Relaxed structures from a DFT study of an O vacancy near the interface of Al2O3 on 4H-SiC(0001)

They can include metastable forms and reference structures, such as a clean host or a free molecule. Learned potentials proposed many of the starting structures, and made any amorphous part.

A periodic cell (Al50C75H4O80Si75, charge +1, net moment 1 μB), relaxed in HSE06:
284
Lattice="11.0974 0 0 -0.4268 11.0892 0 0.2194 0.2714 24.2736" pbc="T T T"
C 8.157 0.797 0.141
C 10.306 3.074 0.214
C 7.301 3.748 0.223
C 4.259 4.437 0.187
C 0.42 8.207 0.197
C 5.568 9.629 0.19
C 0.044 0.085 0.293
C 5.157 1.516 0.329
C 1.267 5.223 0.335
C 6.467 6.659 0.253
C 3.411 7.512 0.261
C 8.658 8.912 0.273
C 2.574 10.475 0.288
C 2.192 2.331 0.39
C 9.442 5.976 0.428
Si 6.468 0.263 0.821
Si 8.59 2.519 0.801
Si 5.591 3.269 0.849
Si 4.721 6.189 0.775
Si 1.684 7.005 0.847
Si 6.876 8.403 0.811
Si 0.437 1.833 0.892
Si 7.717 5.449 0.917
Si 3.905 9.203 0.907
Si 0.858 9.892 0.89
Si 8.986 10.678 0.865
Si 3.474 1.068 0.997
Si 2.612 4.052 1.008
Si 10.688 4.733 1.04
Si 9.899 7.696 0.989
C 6.46 0.288 2.738
C 8.59 2.515 2.735
C 4.726 6.218 2.715
C 6.896 8.432 2.73
C 3.463 1.049 2.838
C 0.477 1.794 2.786
C 5.593 3.263 2.757
C 7.724 5.464 2.803
C 1.741 6.955 2.764
C 9.873 7.696 2.848
C 3.882 9.191 2.783
C 0.905 9.913 2.782
C 9.014 10.66 2.765
C 2.605 4.019 2.853
C 10.709 4.732 2.879
Si 1.746 0.547 3.419
Si 9.857 1.293 3.4
Si 6.882 2.02 3.372
Si 3.904 2.782 3.436
Si 8.989 4.226 3.436
Si 6.01 4.988 3.396
Si 3.038 5.752 3.416
Si 8.153 7.195 3.417
Si 5.178 7.937 3.368
Si 2.179 8.678 3.408
Si 10.29 9.43 3.422
Si 7.308 10.152 3.388
Si 4.336 10.899 3.417
Si 0.9 3.502 3.46
Si 0.053 6.468 3.457
C 1.757 0.54 5.308
C 9.864 1.286 5.301
C 6.878 2.015 5.284
C 3.901 2.765 5.32
C 0.911 3.497 5.338
C 9.006 4.231 5.327
C 6.021 4.983 5.301
C 3.047 5.732 5.312
C 0.059 6.459 5.338
C 8.157 7.195 5.315
C 5.178 7.932 5.283
C 2.19 8.673 5.305
C 10.295 9.423 5.313
C 7.308 10.145 5.292
C 4.327 10.89 5.305
Si 6.46 0.287 5.92
Si 3.471 1.032 5.919
Si 0.476 1.768 5.928
Si 8.575 2.507 5.93
Si 5.611 3.257 5.925
Si 2.624 4.002 5.931
Si 10.72 4.73 5.941
Si 7.73 5.471 5.938
Si 4.754 6.214 5.935
Si 1.768 6.953 5.942
Si 9.866 7.693 5.935
Si 6.878 8.425 5.934
Si 3.902 9.163 5.923
Si 0.909 9.901 5.926
Si 9.01 10.648 5.924
C 6.455 0.277 7.812
C 3.476 1.028 7.804
C 0.484 1.76 7.812
C 8.573 2.503 7.824
C 5.616 3.254 7.818
C 2.629 3.993 7.82
C 10.73 4.723 7.827
C 7.748 5.467 7.833
C 4.762 6.205 7.837
C 1.775 6.941 7.828
C 9.872 7.687 7.821
C 6.879 8.417 7.834
C 3.904 9.161 7.823
C 0.916 9.887 7.812
C 9.013 10.643 7.815
Si 8.148 0.772 8.448
Si 5.191 1.523 8.426
Si 2.201 2.262 8.412
Si 10.287 2.989 8.417
Si 1.345 5.216 8.443
Si 0.485 8.16 8.447
Si 2.619 10.393 8.438
Si 10.731 11.114 8.424
Si 7.311 3.755 8.471
Si 4.337 4.476 8.457
Si 9.458 5.965 8.461
Si 6.474 6.686 8.482
Si 3.483 7.44 8.457
Si 8.588 8.916 8.454
Si 5.606 9.647 8.48
C 5.192 1.526 10.298
C 2.205 2.265 10.31
C 10.281 2.972 10.299
C 1.357 5.202 10.348
C 0.5 8.14 10.342
C 8.592 8.919 10.337
C 2.615 10.403 10.339
C 10.742 11.1 10.316
C 8.13 0.764 10.353
C 7.315 3.762 10.393
C 4.335 4.461 10.377
C 9.495 5.964 10.358
C 6.492 6.662 10.389
C 3.485 7.438 10.358
C 5.601 9.633 10.408
Si 0.491 1.748 10.826
Si 3.494 1.047 10.894
Si 8.565 2.486 10.894
Si 2.623 3.976 10.915
Si 10.749 4.688 10.925
Si 0.918 9.858 10.936
Si 9.014 10.646 10.925
Si 6.418 0.279 11.005
Si 5.614 3.224 10.991
Si 4.771 6.199 10.96
Si 1.788 6.92 10.957
Si 9.88 7.707 10.976
Si 6.9 8.39 11.022
Si 3.88 9.165 10.98
Si 7.823 5.478 11.056
H 0.553 1.776 12.328
O 10.807 4.449 12.546
H 4.68 6.167 12.465
O 9.129 10.776 12.548
O 3.604 1.146 12.556
O 8.491 2.473 12.568
O 2.585 3.937 12.626
O 1.932 6.901 12.622
O 9.788 7.89 12.629
O 6.966 8.217 12.616
O 3.697 9.313 12.636
O 0.88 9.641 12.577
O 6.202 0.366 12.653
O 5.559 3.106 12.662
O 8.161 5.532 12.682
Al 4.163 10.951 13.449
Al 9.254 4.125 13.617
Al 8.222 7.529 13.614
Al 9.684 1.125 13.722
Al 3.833 2.76 13.683
Al 0.911 3.374 13.724
Al 2.006 8.574 13.675
Al 10.295 9.488 13.7
Al 6.91 2.255 13.755
Al 2.72 5.643 13.879
O 10.416 2.712 14.175
O 10.646 11.214 14.303
O 2.114 2.117 14.441
O 8.113 1.082 14.632
O 5.105 1.666 14.645
O 7.687 3.747 14.625
O 8.798 9.001 14.62
O 2.683 10.414 14.598
O 3.976 4.417 14.672
O 1.316 4.859 14.674
O 2.964 7.254 14.74
O 0.481 8.662 14.788
Al 1.601 0.425 14.875
O 9.733 5.258 14.981
O 7.672 6.911 15.228
Al 7.921 5.201 15.677
Al 0.152 5.436 15.847
Al 3.803 9.62 16.008
Al 8.184 8.56 16.219
Al 8.275 0.928 16.352
Al 5.086 1.412 16.384
Al 4.461 4.453 16.381
Al 2.859 7.201 16.503
Al 0.386 8.528 16.604
O 0.662 11.042 16.568
O 1.005 6.788 16.716
O 9.815 1.833 16.824
O 6.221 4.586 16.802
O 2.252 8.968 16.761
O 6.743 1.766 16.948
O 4.468 8.03 16.908
O 7.614 10.337 16.979
O 3.718 11.131 17
O 4.194 2.799 17.103
O 9.729 8.489 17.146
O 3.234 5.533 17.186
O 8.817 5.088 17.289
O 0.323 4.446 17.381
Al 0.133 1.029 17.73
Al 9.878 3.533 17.739
O 7.28 7.616 17.669
Al 1.941 10.554 17.788
Al 6.896 3.306 17.895
Al 5.613 7.841 18.242
Al 1.782 5.205 18.263
Al 8.607 6.574 18.317
O 1.926 1.2 18.382
Al 3.345 2.225 18.547
O 0.589 9.12 18.558
O 8.458 2.975 18.679
Al 7.173 10.307 18.74
O 9.761 11.128 18.794
O 5.571 9.539 18.881
O 10.803 2.464 19.032
Al 9.911 9.146 19.018
O 2.389 3.639 19.131
O 2.732 10.024 19.256
O 9.841 7.256 19.382
O 4.649 1.263 19.457
Al 9.146 1.477 19.523
O 6.007 3.621 19.458
O 7.449 0.785 19.558
O 1.647 6.425 19.596
O 5.327 6.565 19.559
Al 4.325 10.533 19.641
O 8.056 5.65 19.732
O 8.186 9.25 19.665
Al 1.775 8.491 19.798
Al 6.424 5.253 20.029
Al 1.085 2.824 20.052
Al 5.831 2.176 20.529
O 3.324 8.151 20.61
Al 9.42 6.334 20.898
O 1.523 1.375 21.046
O 10.194 9.693 21.016
O 0.652 4.154 21.13
Al 4.383 6.954 21.126
O 9.645 1.246 21.275
Al 1.477 5.811 21.351
O 4.49 10.35 21.414
Al 11.161 0.272 21.503
O 1.356 9.183 21.487
Al 8.501 9.197 21.455
O 4.361 2.584 21.633
O 3.393 5.498 21.601
O 11.036 6.876 21.696
O 7.173 2.376 21.799
O 6.448 5.205 21.834
O 8.291 7.412 21.751
O 5.726 7.922 21.881
O 9.246 4.713 21.978
Al 3.011 9.358 22.041
O 7.261 10.399 21.981
Al 2.943 1.447 22.171
Al 8.24 0.979 22.407
Al 7.661 3.997 22.53
Al -0.013 8.564 22.507
Al 5.737 9.645 22.491
Al 3.876 4.098 22.642
Al 6.883 6.832 22.609
Al 10.835 4.194 22.705
O 3.514 8.053 23.115
O 2.77 10.969 23.064
O 0.419 0.347 23.155
O 2.569 2.827 23.208
O 1.209 5.247 23.189
O 9.339 9.169 23.155
H 5.351 1.778 23.509
H 9.708 6.29 23.613

A periodic cell (Al50C75H4O80Si75), relaxed in HSE06:
284
Lattice="11.0974 0 0 -0.4268 11.0892 0 0.2194 0.2714 24.2736" pbc="T T T"
C 8.17 0.789 0.127
C 10.319 3.074 0.227
C 7.307 3.738 0.221
C 4.276 4.43 0.185
C 6.48 6.647 0.231
C 0.43 8.201 0.209
C 5.58 9.619 0.188
C 0.05 0.082 0.291
C 5.168 1.509 0.323
C 3.424 7.508 0.279
C 8.672 8.904 0.256
C 2.582 10.471 0.274
C 2.209 2.329 0.374
C 1.284 5.228 0.371
C 9.453 5.97 0.433
Si 6.478 0.257 0.81
Si 8.6 2.512 0.798
Si 4.733 6.183 0.772
Si 6.888 8.393 0.798
Si 0.453 1.832 0.884
Si 5.601 3.262 0.851
Si 7.725 5.44 0.91
Si 1.696 7.008 0.869
Si 3.914 9.202 0.906
Si 0.867 9.891 0.886
Si 8.993 10.672 0.86
Si 3.483 1.064 0.988
Si 2.628 4.048 1.006
Si 9.907 7.692 0.991
Si 10.699 4.732 1.059
C 6.461 0.289 2.729
C 8.592 2.514 2.729
C 4.728 6.218 2.709
C 6.899 8.43 2.718
C 3.464 1.051 2.831
C 0.483 1.796 2.779
C 5.595 3.262 2.755
C 7.725 5.463 2.795
C 1.742 6.96 2.776
C 9.873 7.699 2.846
C 3.882 9.198 2.78
C 0.906 9.917 2.778
C 9.014 10.659 2.758
C 2.609 4.018 2.851
C 10.71 4.734 2.889
Si 1.747 0.55 3.418
Si 9.86 1.295 3.395
Si 6.884 2.02 3.368
Si 3.905 2.783 3.436
Si 8.988 4.226 3.436
Si 6.01 4.989 3.391
Si 3.039 5.753 3.416
Si 8.152 7.196 3.41
Si 5.178 7.94 3.359
Si 2.178 8.684 3.411
Si 10.291 9.433 3.418
Si 7.308 10.154 3.379
Si 4.336 10.903 3.414
Si 0.902 3.503 3.462
Si 0.052 6.471 3.462
C 1.75 0.55 5.305
C 9.86 1.295 5.295
C 6.873 2.023 5.276
C 3.894 2.773 5.317
C 0.903 3.503 5.336
C 8.998 4.237 5.322
C 6.012 4.99 5.289
C 3.037 5.738 5.308
C 0.049 6.465 5.337
C 8.149 7.203 5.301
C 5.169 7.941 5.269
C 2.179 8.681 5.303
C 10.289 9.432 5.305
C 7.301 10.155 5.279
C 4.318 10.9 5.3
Si 6.451 0.297 5.913
Si 3.461 1.043 5.921
Si 0.469 1.777 5.934
Si 8.57 2.514 5.929
Si 5.605 3.265 5.919
Si 2.613 4.008 5.936
Si 10.711 4.735 5.946
Si 7.72 5.479 5.926
Si 4.744 6.224 5.924
Si 1.756 6.959 5.944
Si 9.858 7.704 5.928
Si 6.87 8.434 5.918
Si 3.891 9.172 5.918
Si 0.9 9.912 5.928
Si 9.002 10.658 5.919
C 6.438 0.292 7.799
C 3.457 1.045 7.803
C 0.47 1.775 7.815
C 8.562 2.515 7.819
C 5.606 3.268 7.807
C 2.61 4.005 7.819
C 10.71 4.733 7.827
C 7.729 5.484 7.809
C 4.743 6.222 7.814
C 1.752 6.948 7.826
C 9.857 7.705 7.805
C 6.865 8.434 7.806
C 3.883 9.172 7.812
C 0.9 9.904 7.809
C 8.998 10.658 7.804
Si 8.13 0.785 8.443
Si 5.171 1.539 8.419
Si 2.181 2.28 8.435
Si 10.273 2.999 8.437
Si 4.322 4.494 8.44
Si 9.433 5.985 8.445
Si 3.458 7.447 8.449
Si 0.467 8.177 8.447
Si 8.57 8.931 8.438
Si 2.602 10.412 8.438
Si 10.714 11.132 8.431
Si 7.305 3.776 8.461
Si 1.322 5.223 8.459
Si 6.454 6.708 8.456
Si 5.588 9.657 8.456
C 8.1 0.775 10.342
C 5.167 1.55 10.29
C 2.18 2.289 10.337
C 10.255 2.982 10.315
C 4.322 4.486 10.337
C 9.45 6.001 10.317
C 6.459 6.702 10.341
C 3.445 7.439 10.344
C 0.477 8.166 10.338
C 8.565 8.937 10.315
C 2.599 10.427 10.337
C 10.716 11.118 10.313
C 7.312 3.796 10.38
C 1.316 5.205 10.365
C 5.572 9.643 10.363
Si 3.467 1.076 10.914
Si 0.462 1.764 10.896
Si 8.54 2.496 10.905
Si 5.613 3.261 10.931
Si 2.616 4.006 10.943
Si 10.675 4.72 10.942
Si 4.755 6.22 10.941
Si 3.857 9.163 10.94
Si 0.898 9.887 10.94
Si 8.989 10.655 10.909
Si 6.38 0.28 10.977
Si 7.78 5.544 11.039
Si 1.742 6.921 10.961
Si 9.854 7.725 10.956
Si 6.869 8.418 10.999
H 0.499 1.722 12.37
H 4.722 6.197 12.431
O 10.559 4.642 12.523
O 9.074 10.733 12.542
O 6.116 0.308 12.607
O 3.576 1.181 12.589
O 8.413 2.426 12.566
O 5.597 3.166 12.607
O 2.775 4.02 12.625
O 1.832 6.882 12.622
O 9.764 7.903 12.608
O 6.922 8.287 12.596
O 3.693 9.263 12.595
O 0.896 9.703 12.585
O 7.998 5.715 12.666
Al 4.134 10.903 13.418
Al 3.988 2.888 13.555
Al 8.127 7.431 13.557
Al 2.067 8.493 13.64
Al 9.352 4.088 13.67
Al 10.184 9.448 13.674
Al 9.53 1.02 13.78
Al 6.906 2.346 13.76
Al 2.56 5.412 13.934
O 10.298 2.598 14.149
O 10.463 11.119 14.423
O 7.898 0.985 14.604
O 5.078 1.842 14.603
O 7.73 3.766 14.593
O 8.741 8.889 14.613
O 2.818 10.22 14.61
O 3.937 4.366 14.732
O 2.905 7.077 14.704
O 0.558 8.865 14.769
O 2.007 1.662 14.852
O 1.265 4.542 14.947
Al 1.085 11.021 14.874
Al 0.692 2.787 15.048
O 9.773 5.21 15.056
O 7.644 6.826 15.242
Al 7.957 5.143 15.725
Al 6.565 11.112 15.769
Al 0.154 5.495 15.971
Al 3.952 9.666 16.082
Al 8.176 8.398 16.223
Al 4.74 1.403 16.27
Al 4.442 4.412 16.423
Al 2.868 7.194 16.465
O 10.976 2.401 16.645
O 0.988 6.917 16.575
Al 0.41 8.645 16.601
O 0.602 10.688 16.633
O 6.231 4.393 16.759
O 4.559 7.983 16.84
O 2.362 8.914 16.823
O 6.4 1.422 16.89
O 7.4 10.026 16.897
O 4.043 2.798 17.141
O 9.737 8.478 17.145
O 3.485 11.153 17.051
O 8.89 5.068 17.319
O 3.25 5.55 17.254
Al 0.254 0.956 17.577
O 0.355 4.73 17.633
Al 6.868 2.967 17.695
O 7.318 7.456 17.721
Al 10.053 3.58 17.754
Al 1.95 10.447 17.851
O 8.546 2.64 18.098
Al 5.655 7.783 18.215
O 1.859 1.103 18.395
Al 1.892 5.176 18.414
Al 8.653 6.475 18.365
Al 3.289 2.118 18.587
O 0.608 9.058 18.616
O 9.682 11.235 18.556
Al 7.148 10.321 18.676
O 5.568 9.488 18.895
Al 9.919 9.07 18.967
O 10.648 2.628 19.238
O 2.385 3.563 19.208
Al 9.164 1.468 19.401
O 6.177 3.47 19.364
O 9.831 7.242 19.419
O 2.717 9.995 19.35
O 4.613 1.194 19.492
O 5.38 6.463 19.527
O 7.387 0.818 19.55
O 8.215 9.316 19.613
O 1.708 6.436 19.686
Al 4.326 10.471 19.678
O 8.149 5.513 19.772
Al 1.802 8.422 19.838
Al 6.491 5.121 19.957
Al 1.024 2.843 20.123
Al 5.934 2.057 20.455
O 3.396 8.127 20.614
Al 9.44 6.297 20.927
O 10.225 9.698 20.976
O 1.525 1.375 21.06
Al 4.44 6.889 21.067
O 9.625 1.163 21.206
O 0.687 4.183 21.201
Al 1.512 5.815 21.431
Al 8.527 9.193 21.411
O 4.519 10.326 21.445
Al 11.16 0.268 21.5
O 1.384 9.082 21.523
O 4.429 2.56 21.616
O 3.43 5.473 21.613
O 11.029 6.846 21.736
O 8.287 7.404 21.71
O 7.214 2.344 21.794
O 6.458 5.151 21.791
O 5.736 7.877 21.866
O 9.253 4.7 22.024
Al 3.039 9.328 22.046
O 7.274 10.361 21.972
Al 2.998 1.444 22.136
Al 8.265 0.944 22.383
Al 7.666 3.96 22.528
Al -0.004 8.535 22.526
Al 5.76 9.596 22.495
Al 3.946 4.066 22.627
Al 6.897 6.788 22.577
Al 10.845 4.22 22.743
O 2.764 10.962 23.048
O 3.535 8.054 23.142
O 9.357 9.14 23.134
O 0.381 0.333 23.153
O 2.616 2.814 23.194
O 1.23 5.264 23.232
H 5.362 1.778 23.503
H 9.724 6.289 23.618

A periodic cell (Al50C75H4O80Si75), relaxed in HSE06:
284
Lattice="11.0974 0 0 -0.4268 11.0892 0 0.2194 0.2714 24.2736" pbc="T T T"
C 8.171 0.789 0.125
C 10.316 3.072 0.221
C 7.306 3.738 0.224
C 4.275 4.43 0.184
C 6.478 6.651 0.233
C 0.427 8.203 0.201
C 8.669 8.906 0.24
C 5.576 9.622 0.185
C 0.05 0.078 0.288
C 5.165 1.51 0.324
C 3.415 7.506 0.28
C 2.582 10.47 0.286
C 2.211 2.327 0.366
C 1.278 5.226 0.362
C 9.449 5.971 0.431
Si 6.477 0.258 0.806
Si 8.597 2.511 0.797
Si 4.728 6.183 0.769
Si 6.886 8.396 0.794
Si 0.452 1.829 0.876
Si 5.598 3.262 0.851
Si 7.72 5.441 0.911
Si 1.688 7.006 0.867
Si 3.911 9.199 0.907
Si 0.865 9.889 0.889
Si 8.991 10.67 0.855
Si 3.481 1.064 0.993
Si 2.625 4.046 0.998
Si 9.902 7.695 0.981
Si 10.694 4.731 1.053
C 6.454 0.285 2.727
C 8.585 2.509 2.729
C 4.72 6.213 2.709
C 6.891 8.428 2.716
C 3.458 1.048 2.835
C 0.476 1.79 2.776
C 5.588 3.258 2.756
C 2.601 4.013 2.847
C 7.717 5.459 2.795
C 1.731 6.954 2.775
C 9.865 7.696 2.84
C 3.875 9.191 2.781
C 0.899 9.912 2.78
C 9.007 10.654 2.755
C 10.702 4.728 2.885
Si 1.739 0.545 3.419
Si 9.853 1.289 3.393
Si 6.877 2.016 3.367
Si 3.896 2.779 3.437
Si 8.98 4.221 3.435
Si 6.001 4.984 3.39
Si 3.028 5.747 3.414
Si 8.144 7.192 3.406
Si 5.17 7.935 3.358
Si 2.169 8.677 3.41
Si 10.282 9.428 3.417
Si 7.3 10.15 3.376
Si 4.329 10.898 3.414
Si 0.894 3.498 3.46
Si 0.042 6.466 3.459
C 1.738 0.54 5.308
C 9.849 1.286 5.296
C 6.862 2.016 5.277
C 3.882 2.765 5.32
C 0.891 3.496 5.337
C 8.987 4.229 5.322
C 6 4.981 5.29
C 3.022 5.728 5.309
C 0.034 6.457 5.336
C 8.138 7.194 5.3
C 5.157 7.932 5.269
C 2.166 8.67 5.303
C 10.276 9.423 5.305
C 7.29 10.147 5.277
C 4.307 10.892 5.3
Si 6.44 0.29 5.911
Si 3.449 1.034 5.924
Si 0.459 1.769 5.936
Si 8.558 2.507 5.929
Si 5.593 3.256 5.922
Si 2.6 3.999 5.94
Si 10.698 4.728 5.948
Si 7.708 5.47 5.927
Si 4.729 6.213 5.923
Si 1.74 6.949 5.945
Si 9.844 7.695 5.927
Si 6.858 8.426 5.913
Si 3.877 9.162 5.914
Si 0.887 9.9 5.928
Si 8.99 10.649 5.917
C 6.425 0.283 7.797
C 3.443 1.031 7.807
C 0.459 1.765 7.819
C 8.548 2.505 7.821
C 5.59 3.255 7.811
C 2.595 3.991 7.828
C 10.693 4.725 7.833
C 7.712 5.471 7.813
C 4.723 6.206 7.812
C 1.73 6.935 7.831
C 9.838 7.694 7.807
C 6.849 8.423 7.801
C 3.863 9.158 7.806
C 0.883 9.887 7.812
C 8.983 10.646 7.804
Si 8.117 0.776 8.441
Si 5.156 1.526 8.425
Si 2.171 2.264 8.446
Si 10.259 2.989 8.437
Si 6.431 6.697 8.447
Si 3.438 7.431 8.444
Si 8.552 8.918 8.438
Si 5.568 9.646 8.441
Si 2.584 10.397 8.439
Si 10.701 11.119 8.425
Si 7.286 3.761 8.468
Si 4.307 4.477 8.451
Si 1.307 5.208 8.469
Si 9.413 5.977 8.451
Si 0.443 8.161 8.455
C 8.09 0.765 10.342
C 5.153 1.53 10.297
C 10.243 2.973 10.315
C 9.42 5.995 10.33
C 6.428 6.692 10.327
C 3.419 7.417 10.335
C 8.537 8.925 10.323
C 5.543 9.632 10.338
C 2.575 10.404 10.339
C 10.702 11.102 10.304
C 2.174 2.265 10.356
C 7.29 3.778 10.392
C 4.307 4.463 10.351
C 1.299 5.184 10.378
C 0.439 8.143 10.357
Si 3.463 1.044 10.937
Si 0.448 1.747 10.888
Si 8.532 2.489 10.913
Si 10.653 4.712 10.944
Si 4.729 6.202 10.937
Si 3.833 9.136 10.927
Si 0.875 9.865 10.939
Si 8.977 10.645 10.896
Si 6.371 0.261 10.962
Si 5.593 3.234 10.968
Si 2.605 3.984 10.97
Si 7.739 5.531 11.024
Si 1.721 6.902 10.97
Si 9.811 7.717 10.989
Si 6.825 8.412 10.972
H 0.466 1.694 12.363
H 4.699 6.192 12.429
O 10.51 4.661 12.523
O 9.101 10.723 12.532
O 6.146 0.243 12.594
O 3.608 1.108 12.609
O 8.451 2.418 12.577
O 5.581 3.109 12.635
O 2.768 3.988 12.648
O 7.901 5.743 12.647
O 1.808 6.866 12.628
O 6.833 8.308 12.58
O 3.682 9.21 12.574
O 0.839 9.662 12.584
O 9.649 7.934 12.674
Al 4.18 10.788 13.419
Al 8.016 7.396 13.493
Al 3.94 2.784 13.642
Al 9.589 1.055 13.727
Al 9.375 4.043 13.697
Al 1.989 8.465 13.662
Al 10.185 9.489 13.657
Al 6.897 2.292 13.819
Al 2.602 5.396 13.942
O 10.361 2.601 14.143
O 10.531 11.14 14.384
O 7.962 0.902 14.531
O 7.761 3.738 14.603
O 8.37 9.19 14.638
O 2.739 10.189 14.556
O 2.102 1.782 14.741
O 5.171 1.807 14.652
O 3.965 4.345 14.744
O 2.908 7.072 14.704
O 0.424 8.73 14.76
Al 1.155 11.152 14.851
Al 0.744 2.846 15.041
O 1.292 4.58 14.957
O 9.805 5.163 15.074
Al 6.974 10.411 15.088
O 7.774 6.843 15.21
Al 7.993 5.124 15.74
Al 0.174 5.509 15.993
Al 4.014 9.578 15.965
Al 8.158 8.346 16.278
Al 5.011 1.403 16.359
Al 4.501 4.402 16.427
Al 2.891 7.173 16.469
O 11.049 2.405 16.62
O 1.025 6.906 16.625
Al 0.436 8.639 16.603
O 0.692 10.76 16.584
O 6.304 4.472 16.765
O 4.589 7.952 16.829
O 2.392 8.912 16.751
O 7.299 9.926 16.819
O 3.688 11.079 16.933
O 6.527 1.546 17.095
O 4.112 2.79 17.126
O 9.744 8.491 17.084
O 8.942 5.067 17.324
O 3.294 5.539 17.259
Al 0.347 1.008 17.64
O 0.403 4.723 17.653
O 7.324 7.395 17.711
Al 2.096 10.486 17.727
Al 6.968 3.063 17.762
Al 10.142 3.562 17.765
Al 5.674 7.794 18.223
O 2.017 1.102 18.335
O 8.641 2.728 18.252
Al 1.94 5.185 18.422
Al 8.667 6.451 18.381
O 9.732 11.204 18.518
Al 3.385 2.168 18.594
O 0.6 9.051 18.562
Al 7.101 10.394 18.559
Al 9.907 9.134 18.917
O 5.574 9.492 18.894
O 10.831 2.484 19.156
O 2.453 3.581 19.231
O 2.755 9.965 19.257
Al 9.219 1.433 19.41
O 6.195 3.519 19.396
O 9.813 7.285 19.408
O 4.658 1.189 19.495
O 8.188 9.38 19.533
O 7.429 0.831 19.583
O 5.382 6.497 19.552
O 1.718 6.441 19.682
Al 4.335 10.468 19.674
O 8.159 5.518 19.79
Al 1.787 8.464 19.806
Al 6.493 5.16 19.99
Al 1.106 2.839 20.146
Al 6.017 2.044 20.419
O 3.349 8.136 20.643
Al 9.445 6.335 20.926
O 10.2 9.713 20.942
O 1.585 1.358 21.06
Al 4.419 6.915 21.084
O 9.677 1.181 21.204
O 0.679 4.183 21.183
Al 8.502 9.221 21.341
Al 1.515 5.827 21.422
O 4.496 10.33 21.443
Al 11.208 0.254 21.49
O 1.359 9.179 21.495
O 4.463 2.563 21.617
O 3.433 5.477 21.616
O -0.055 6.879 21.721
O 8.265 7.437 21.677
O 7.253 2.361 21.795
O 6.465 5.176 21.814
O 5.717 7.901 21.884
O 9.262 4.731 22.031
O 7.272 10.384 21.959
Al 3.059 1.44 22.138
Al 3.017 9.334 22.059
Al 8.295 0.957 22.374
Al 7.676 3.978 22.532
Al -0.016 8.568 22.511
Al 5.758 9.624 22.49
Al 3.964 4.065 22.62
Al 6.895 6.818 22.579
Al 10.845 4.218 22.736
O 3.496 8.04 23.143
O 9.347 9.145 23.113
O 2.774 10.962 23.067
O 0.378 0.308 23.151
O 2.631 2.809 23.187
O 1.221 5.266 23.221
H 5.364 1.782 23.503
H 9.718 6.285 23.617
